Relaxed crystal structures

MgB2C2 (Pnma), relaxed in r2SCAN:
{"group": "Pnma", "cell": {"a": 9.13, "b": 2.766, "c": 7.578}, "sites": [["Mg", "4c", 0.1568, 0.25, 0.4647], ["B", "4c", 0.4285, 0.25, 0.2154], ["B", "4c", 0.8288, 0.25, 0.7971], ["C", "4c", 0.2568, 0.25, 0.1811], ["C", "4c", 0.9871, 0.25, 0.7205]]}

BeB2C2 (Pnma), relaxed in r2SCAN:
{"group": "Pnma", "cell": {"a": 9.359, "b": 2.717, "c": 6.044}, "sites": [["Be", "4c", 0.2946, 0.25, 0.4198], ["B", "4c", 0.116, 0.25, 0.2339], ["B", "4c", 0.6199, 0.25, 0.7833], ["C", "4c", 0.4546, 0.25, 0.2449], ["C", "4c", 0.7933, 0.25, 0.7732]]}

BeAl2C2 (Pnma), relaxed in r2SCAN:
{"group": "Pnma", "cell": {"a": 13.147, "b": 3.236, "c": 4.717}, "sites": [["Al", "4c", 0.0798, 0.25, 0.9938], ["Be", "4c", 0.0604, 0.25, 0.501], ["Al", "4c", 0.7985, 0.25, 0.535], ["C", "4c", 0.946, 0.25, 0.7437], ["C", "4c", 0.1818, 0.25, 0.6978]]}

Be2AlCN (Pnma), relaxed in r2SCAN:
{"group": "Pnma", "cell": {"a": 12.391, "b": 3.099, "c": 4.356}, "sites": [["Be", "4c", 0.0673, 0.25, 0.9878], ["Be", "4c", 0.0552, 0.25, 0.4831], ["Al", "4c", 0.802, 0.25, 0.5349], ["C", "4c", 0.9424, 0.25, 0.7502], ["N", "4c", 0.1809, 0.25, 0.7112]]}

Be (Pnma), relaxed in r2SCAN:
{"group": "Pnma", "cell": {"a": 5.304, "b": 2.278, "c": 13.24}, "sites": [["Be", "4c", 0.8437, 0.25, 0.0297], ["Be", "4c", 0.4296, 0.25, 0.0672], ["Be", "4c", 0.8869, 0.25, 0.8594], ["Be", "4c", 0.297, 0.25, 0.8428], ["Be", "4c", 0.4149, 0.25, 0.2348]]}

BeAl2C2 (R-3m), relaxed in r2SCAN:
{"group": "R-3m", "cell": {"a": 3.284, "c": 32.402}, "sites": [["Be", "6c", 0, 0, 0.3516], ["Al", "6c", 0, 0, 0.0686], ["Al", "6c", 0, 0, 0.1949], ["C", "6c", 0, 0, 0.2951], ["C", "6c", 0, 0, 0.1276]]}
